Relaxed point defects in ErNiMg (P-62m)

Each is one defect in a periodic cell, named by the atoms that it adds and removes. Nearby atoms may have rearranged, and its site needn't be the most stable one. Unless it was free, the lattice is the bulk crystal's, which may come from another functional.

One interstitial H atom (Er6HMg6Ni6), relaxed in r2SCAN with the lattice free:
19
Lattice="-3.5936 -6.2242 0 7.1871 0 0 0 0 7.837" pbc="T T T"
Ni 3.596 -2.08 1.796
Mg -2.72 -4.715 1.949
Mg 0.879 -1.516 1.949
Mg 5.443 -0.008 1.949
Ni 0.003 -4.154 1.972
Er 2.148 -3.636 3.899
Er 5.669 -2.556 3.899
Ni 0.003 -0.005 3.899
Er 2.972 -0.047 3.899
Ni 0.003 -4.154 5.827
Mg -2.72 -4.715 5.85
Mg 0.879 -1.516 5.85
Mg 5.443 -0.008 5.85
Ni 3.596 -2.08 6.003
Er -0.65 -6.167 7.818
Er 2.073 -3.714 7.818
Er -1.414 -2.582 7.818
H 3.596 -2.08 7.818
Ni 0.003 -0.005 7.818
